Relaxed structures: Pm-3m SrHg(100) on I-4 InPS4(100)

10 cells of SrHg(100) on 3 of InPS4(100), with [012] along [001]; the film is strained by +2.6% and −4.2% in the plane and +1.0% along its normal. The learned potential PET-MAD placed the film on the substrate, for up to three pairs of terminations. DFT then relaxed up to 6 Å on each side of the interface, with the rest of the substrate held and the rest of the film rigid, and the same atoms of each slab alone.

The interface (30 Hg, 21 In, 21 P, 84 S and 30 Sr atoms), relaxed in r2SCAN+rVV10:
186
Lattice="0 9.0581 0 -16.9118 0 0 0 0 44.8" pbc="T T F"
S -13.118 7.943 6.941
S -7.481 7.943 6.941
S -1.844 7.943 6.941
S -15.571 5.667 7.095
S -9.934 5.667 7.095
S -4.297 5.667 7.095
P -14.326 6.724 8.098
P -8.688 6.724 8.098
P -3.051 6.724 8.098
In -11.73 8.206 8.943
In -6.093 8.206 8.943
In -0.456 8.206 8.943
S -12.838 5.721 9.254
S -7.201 5.721 9.254
S -1.564 5.721 9.254
S -15.096 7.907 9.652
S -9.459 7.907 9.652
S -3.822 7.907 9.652
S -15.843 3.353 9.755
S -10.206 3.353 9.755
S -4.569 3.353 9.755
S -12.679 1.204 10.015
S -7.042 1.204 10.015
S -1.405 1.204 10.015
P -11.285 2.244 11.096
P -5.648 2.244 11.096
P -0.011 2.244 11.096
In -14.094 4.534 11.098
In -8.457 4.534 11.098
In -2.82 4.534 11.098
S -15.581 1.145 12.171
S -9.944 1.145 12.171
S -4.306 1.145 12.171
S -12.365 3.345 12.451
S -6.728 3.345 12.451
S -1.091 3.345 12.451
S -13.002 7.874 12.572
S -7.365 7.874 12.572
S -1.728 7.874 12.572
S -15.442 5.713 12.83
S -9.804 5.713 12.83
S -4.167 5.713 12.83
In -11.275 0 13.921
In -5.637 0 13.921
In 0 0 13.921
P -14.093 6.794 13.921
P -8.456 6.794 13.921
P -2.819 6.794 13.921
S -12.745 5.713 15.012
S -7.107 5.713 15.012
S -1.47 5.713 15.012
S -15.184 7.874 15.27
S -9.547 7.874 15.27
S -3.909 7.874 15.27
S -15.821 3.345 15.391
S -10.184 3.345 15.391
S -4.546 3.345 15.391
S -12.623 1.184 15.649
S -6.986 1.184 15.649
S -1.349 1.184 15.649
P -11.275 2.265 16.74
P -5.637 2.265 16.74
P 0 2.265 16.74
In -14.093 4.529 16.74
In -8.456 4.529 16.74
In -2.819 4.529 16.74
S -15.563 1.184 17.831
S -9.926 1.184 17.831
S -4.289 1.184 17.831
S -12.365 3.345 18.088
S -6.728 3.345 18.088
S -1.091 3.345 18.088
S -13.002 7.874 18.21
S -7.365 7.874 18.21
S -1.728 7.874 18.21
S -15.442 5.713 18.468
S -9.804 5.713 18.468
S -4.167 5.713 18.468
In -11.275 0 19.558
In -5.637 0 19.558
In 0 0 19.558
P -14.093 6.794 19.558
P -8.456 6.794 19.558
P -2.819 6.794 19.558
S -12.745 5.713 20.649
S -7.107 5.713 20.649
S -1.47 5.713 20.649
S -4.189 2.953 20.918
S -15.161 7.865 20.93
S -9.557 7.874 20.913
S -3.902 7.911 20.898
S -10.26 3.229 21.028
S -15.666 3.173 21.118
S -1.281 1.133 21.361
S -12.567 0.975 21.532
S -6.857 0.987 21.503
In -8.473 4.44 22.228
P -5.378 2.194 22.281
In -14.16 4.651 22.371
P -11.184 2.133 22.476
P -16.862 2.209 22.498
In -3.462 5.231 22.493
S -6.427 3.634 23.384
S -1.104 3.479 23.591
S -5.843 7.1 23.55
S -9.835 1.21 23.681
S -12.341 3.407 23.743
S -15.893 0.968 23.802
S -4.409 1.345 23.95
S -8.955 6.114 23.96
S -12.484 7.075 24.249
S -2.027 7.537 24.165
S -15.426 5.397 24.454
P -7.028 6.088 24.91
In -1.877 1.213 24.999
In -6.684 8.932 25.064
In -11.547 0.345 25.488
S -3.542 4.829 25.518
P -13.984 6.513 25.477
P -2.925 6.784 25.78
Sr -14.471 2.535 25.851
Sr -10.645 4.997 25.914
Sr -5.868 3.141 26.097
S -4.402 7.983 26.63
S -14.805 8.118 26.634
S -13.318 5.23 27.039
S -9.957 7.724 27.016
S -8.454 3.768 27.316
S -1.522 6.583 27.424
Sr -1.829 3.68 27.579
Sr -7.397 6.415 27.885
Sr -0.393 0.179 27.98
Sr -8.726 1.068 28.1
Sr -12.4 8.152 28.451
Sr -15.655 5.901 28.686
Hg -15.799 2.696 29.226
Hg -4.671 4.045 29.279
Sr -3.725 7.211 29.254
Hg -2.932 1.675 30.077
Hg -7.527 3.596 30.146
Hg -6.038 0.365 30.251
Hg -14.784 0.129 30.423
Hg -11.174 1.822 30.371
Hg -9.514 7.573 30.42
Hg -12.908 5.793 30.685
Hg -0.91 7.607 30.793
Sr -13.764 2.958 32.126
Sr -10.211 4.713 32.093
Sr -6.851 6.635 32.14
Sr -0.269 1.369 32.199
Sr -1.904 4.79 32.156
Sr -8.597 1.16 32.264
Sr -5.248 2.997 32.314
Sr -12.026 8.453 32.401
Sr -15.358 6.671 32.507
Sr -3.544 8.576 32.576
Hg -14.544 0.327 34.306
Hg -6.088 0.327 34.306
Hg -11.162 2.139 34.306
Hg -2.706 2.139 34.306
Hg -16.235 3.95 34.306
Hg -7.779 3.95 34.306
Hg -12.853 5.762 34.306
Hg -4.397 5.762 34.306
Hg -9.471 7.573 34.306
Hg -1.015 7.573 34.306
Sr -8.626 1.228 36.262
Sr -0.17 1.228 36.262
Sr -13.699 3.039 36.262
Sr -5.243 3.039 36.262
Sr -10.317 4.851 36.262
Sr -1.861 4.851 36.262
Sr -15.39 6.662 36.262
Sr -6.935 6.662 36.262
Sr -12.008 8.474 36.262
Sr -3.552 8.474 36.262
Hg -14.546 0.316 38.167
Hg -6.09 0.316 38.167
Hg -11.164 2.127 38.167
Hg -2.708 2.127 38.167
Hg -16.237 3.939 38.167
Hg -7.781 3.939 38.167
Hg -12.855 5.75 38.167
Hg -4.399 5.75 38.167
Hg -9.473 7.562 38.167
Hg -1.017 7.562 38.167

The strained slab of Pm-3m SrHg(100) alone (30 Hg and 30 Sr atoms), relaxed in r2SCAN+rVV10:
60
Lattice="0 9.0581 0 -16.9118 0 0 0 0 23.04" pbc="T T F"
Sr -8.545 1.206 6.652
Sr -0.089 1.206 6.652
Sr -13.619 3.017 6.652
Sr -5.163 3.017 6.652
Sr -10.237 4.829 6.652
Sr -1.781 4.829 6.652
Sr -15.31 6.641 6.652
Sr -6.854 6.641 6.652
Sr -11.928 8.452 6.652
Sr -3.472 8.452 6.652
Hg -14.465 0.301 8.515
Hg -6.009 0.301 8.515
Hg -11.082 2.112 8.515
Hg -2.626 2.112 8.515
Hg -16.156 3.924 8.515
Hg -7.7 3.924 8.515
Hg -12.773 5.736 8.515
Hg -4.317 5.736 8.515
Hg -9.391 7.547 8.515
Hg -0.935 7.547 8.515
Sr -8.546 1.206 10.534
Sr -0.09 1.206 10.534
Sr -13.62 3.018 10.534
Sr -5.164 3.018 10.534
Sr -10.237 4.829 10.534
Sr -1.781 4.829 10.534
Sr -15.311 6.641 10.534
Sr -6.855 6.641 10.534
Sr -11.928 8.452 10.534
Sr -3.472 8.452 10.534
Hg -14.466 0.301 12.543
Hg -6.01 0.301 12.543
Hg -11.084 2.113 12.543
Hg -2.628 2.113 12.543
Hg -16.157 3.925 12.543
Hg -7.701 3.925 12.543
Hg -12.775 5.736 12.543
Hg -4.319 5.736 12.543
Hg -9.392 7.548 12.543
Hg -0.936 7.548 12.543
Sr -8.547 1.202 14.499
Sr -0.091 1.202 14.499
Sr -13.621 3.014 14.499
Sr -5.165 3.014 14.499
Sr -10.239 4.825 14.499
Sr -1.783 4.825 14.499
Sr -15.312 6.637 14.499
Sr -6.856 6.637 14.499
Sr -11.93 8.448 14.499
Sr -3.474 8.448 14.499
Hg -14.468 0.29 16.404
Hg -6.012 0.29 16.404
Hg -11.085 2.102 16.404
Hg -2.63 2.102 16.404
Hg -16.159 3.913 16.404
Hg -7.703 3.913 16.404
Hg -12.777 5.725 16.404
Hg -4.321 5.725 16.404
Hg -9.394 7.537 16.404
Hg -0.938 7.537 16.404

The interface (30 Hg, 21 In, 21 P, 84 S and 30 Sr atoms), relaxed in r2SCAN+rVV10:
186
Lattice="0 9.0581 0 -16.9118 0 0 0 0 43.2" pbc="T T F"
S -13.118 7.943 6.515
S -7.481 7.943 6.515
S -1.844 7.943 6.515
S -15.571 5.667 6.669
S -9.934 5.667 6.669
S -4.297 5.667 6.669
P -14.326 6.724 7.672
P -8.688 6.724 7.672
P -3.051 6.724 7.672
In -11.73 8.206 8.517
In -6.093 8.206 8.517
In -0.456 8.206 8.517
S -12.838 5.721 8.828
S -7.201 5.721 8.828
S -1.564 5.721 8.828
S -15.096 7.907 9.226
S -9.459 7.907 9.226
S -3.822 7.907 9.226
S -15.843 3.353 9.33
S -10.206 3.353 9.33
S -4.569 3.353 9.33
S -12.679 1.204 9.589
S -7.042 1.204 9.589
S -1.405 1.204 9.589
P -11.285 2.244 10.67
P -5.648 2.244 10.67
P -0.011 2.244 10.67
In -14.094 4.534 10.673
In -8.457 4.534 10.673
In -2.82 4.534 10.673
S -15.581 1.145 11.745
S -9.944 1.145 11.745
S -4.306 1.145 11.745
S -12.365 3.345 12.025
S -6.728 3.345 12.025
S -1.091 3.345 12.025
S -13.002 7.874 12.147
S -7.365 7.874 12.147
S -1.728 7.874 12.147
S -15.442 5.713 12.405
S -9.804 5.713 12.405
S -4.167 5.713 12.405
In -11.275 0 13.495
In -5.637 0 13.495
In 0 0 13.495
P -14.093 6.794 13.495
P -8.456 6.794 13.495
P -2.819 6.794 13.495
S -12.745 5.713 14.586
S -7.107 5.713 14.586
S -1.47 5.713 14.586
S -15.184 7.874 14.844
S -9.547 7.874 14.844
S -3.909 7.874 14.844
S -15.821 3.345 14.966
S -10.184 3.345 14.966
S -4.546 3.345 14.966
S -12.623 1.184 15.223
S -6.986 1.184 15.223
S -1.349 1.184 15.223
P -11.275 2.265 16.314
P -5.637 2.265 16.314
P 0 2.265 16.314
In -14.093 4.529 16.314
In -8.456 4.529 16.314
In -2.819 4.529 16.314
S -15.563 1.184 17.405
S -9.926 1.184 17.405
S -4.289 1.184 17.405
S -12.365 3.345 17.663
S -6.728 3.345 17.663
S -1.091 3.345 17.663
S -13.002 7.874 17.784
S -7.365 7.874 17.784
S -1.728 7.874 17.784
S -15.442 5.713 18.042
S -9.804 5.713 18.042
S -4.167 5.713 18.042
In -11.275 0 19.133
In -5.637 0 19.133
In 0 0 19.133
P -14.093 6.794 19.133
P -8.456 6.794 19.133
P -2.819 6.794 19.133
S -12.745 5.713 20.224
S -7.107 5.713 20.224
S -1.47 5.713 20.224
S -10.121 3.344 20.533
S -15.18 7.875 20.492
S -9.556 7.87 20.49
S -3.912 7.861 20.501
S -15.769 3.296 20.597
S -4.534 3.341 20.586
S -12.612 1.242 20.826
S -6.998 1.212 20.81
S -1.344 1.16 20.887
P -16.838 2.188 21.95
P -5.608 2.222 21.927
P -11.205 2.285 21.892
In -8.46 4.535 21.948
In -14.172 4.641 21.937
In -2.853 4.568 21.947
S -15.632 1.043 23.096
S -4.411 1.057 23.076
S -10.086 1.232 23.191
S -1.016 3.404 23.223
S -12.333 3.495 23.184
S -6.728 3.317 23.277
S -7.191 7.78 23.382
S -9.838 5.735 23.645
S -1.571 7.16 23.643
S -12.916 8.073 23.574
S -15.386 5.873 23.737
S -4.08 5.067 24.069
P -8.364 6.779 24.66
In -0.449 0.155 24.901
In -12.167 1.239 24.88
P -13.969 6.942 24.851
In -6.22 0.603 25.003
P -2.83 6.405 25.028
Hg -2.749 2.32 25.449
Hg -16.111 3.776 25.644
S -7.299 5.398 25.792
S -4.185 7.748 25.845
S -12.763 5.68 25.933
S -9.398 8.065 25.933
Hg -10.206 4.115 26.208
S -15.168 8.086 26.167
Hg -5.219 3.331 26.705
Hg -8.364 1.743 26.832
Hg -13.525 3.075 26.939
S -1.905 5.595 26.875
Hg -11.84 8.653 27.197
Hg -0.153 1.613 27.393
Hg -6.72 7.622 27.371
Hg -3.058 0.378 27.664
Sr -0.448 7.629 28.433
Sr -7.707 4.525 28.634
Sr -2.609 3.239 28.736
Sr -4.133 6.496 28.704
Sr -14.303 0.589 28.886
Sr -10.957 2.472 28.886
Sr -12.615 6.026 28.863
Sr -5.949 1.116 29.01
Sr -15.902 4.19 28.954
Sr -9.296 8.051 29.049
Hg -0.1 1.559 30.737
Hg -3.163 9.057 30.741
Hg -5.052 3.773 30.824
Hg -10.083 5.276 30.782
Hg -1.559 5.49 30.825
Hg -15.165 7.051 30.804
Hg -8.45 1.759 30.919
Hg -13.429 3.462 30.928
Hg -6.709 7.108 30.881
Hg -11.804 8.971 30.977
Sr -14.315 0.825 32.839
Sr -5.859 0.825 32.839
Sr -10.932 2.636 32.839
Sr -2.477 2.636 32.839
Sr -16.006 4.448 32.839
Sr -7.55 4.448 32.839
Sr -12.624 6.26 32.839
Sr -4.168 6.26 32.839
Sr -9.241 8.071 32.839
Sr -0.785 8.071 32.839
Hg -16.852 1.731 34.88
Hg -8.396 1.731 34.88
Hg -13.47 3.542 34.88
Hg -5.014 3.542 34.88
Hg -10.088 5.354 34.88
Hg -1.632 5.354 34.88
Hg -15.161 7.166 34.88
Hg -6.705 7.166 34.88
Hg -11.779 8.977 34.88
Hg -3.323 8.977 34.88
Sr -14.316 0.823 36.761
Sr -5.86 0.823 36.761
Sr -10.933 2.635 36.761
Sr -2.477 2.635 36.761
Sr -16.007 4.447 36.761
Sr -7.551 4.447 36.761
Sr -12.624 6.258 36.761
Sr -4.168 6.258 36.761
Sr -9.242 8.07 36.761
Sr -0.786 8.07 36.761

The strained slab of Pm-3m SrHg(100) alone (30 Hg and 30 Sr atoms), relaxed in r2SCAN+rVV10:
60
Lattice="0 9.0581 0 -16.9118 0 0 0 0 23.04" pbc="T T F"
Hg -16.863 1.748 6.635
Hg -8.407 1.748 6.635
Hg -13.481 3.56 6.635
Hg -5.025 3.56 6.635
Hg -10.099 5.372 6.635
Hg -1.643 5.372 6.635
Hg -15.172 7.183 6.635
Hg -6.716 7.183 6.635
Hg -11.79 8.995 6.635
Hg -3.334 8.995 6.635
Sr -14.323 0.848 8.542
Sr -5.867 0.848 8.542
Sr -10.941 2.659 8.542
Sr -2.485 2.659 8.542
Sr -16.014 4.471 8.542
Sr -7.558 4.471 8.542
Sr -12.632 6.282 8.542
Sr -4.176 6.282 8.542
Sr -9.249 8.094 8.542
Sr -0.793 8.094 8.542
Hg -16.861 1.757 10.502
Hg -8.405 1.757 10.502
Hg -13.478 3.568 10.502
Hg -5.023 3.568 10.502
Hg -10.096 5.38 10.502
Hg -1.64 5.38 10.502
Hg -15.17 7.191 10.502
Hg -6.714 7.191 10.502
Hg -11.787 9.003 10.502
Hg -3.331 9.003 10.502
Sr -14.322 0.848 12.483
Sr -5.866 0.848 12.483
Sr -10.94 2.659 12.483
Sr -2.484 2.659 12.483
Sr -16.013 4.471 12.483
Sr -7.558 4.471 12.483
Sr -12.631 6.283 12.483
Sr -4.175 6.283 12.483
Sr -9.249 8.094 12.483
Sr -0.793 8.094 12.483
Hg -16.86 1.754 14.524
Hg -8.404 1.754 14.524
Hg -13.477 3.566 14.524
Hg -5.021 3.566 14.524
Hg -10.095 5.377 14.524
Hg -1.639 5.377 14.524
Hg -15.168 7.189 14.524
Hg -6.713 7.189 14.524
Hg -11.786 9 14.524
Hg -3.33 9 14.524
Sr -14.323 0.847 16.405
Sr -5.867 0.847 16.405
Sr -10.941 2.658 16.405
Sr -2.485 2.658 16.405
Sr -16.014 4.47 16.405
Sr -7.558 4.47 16.405
Sr -12.632 6.281 16.405
Sr -4.176 6.281 16.405
Sr -9.249 8.093 16.405
Sr -0.794 8.093 16.405
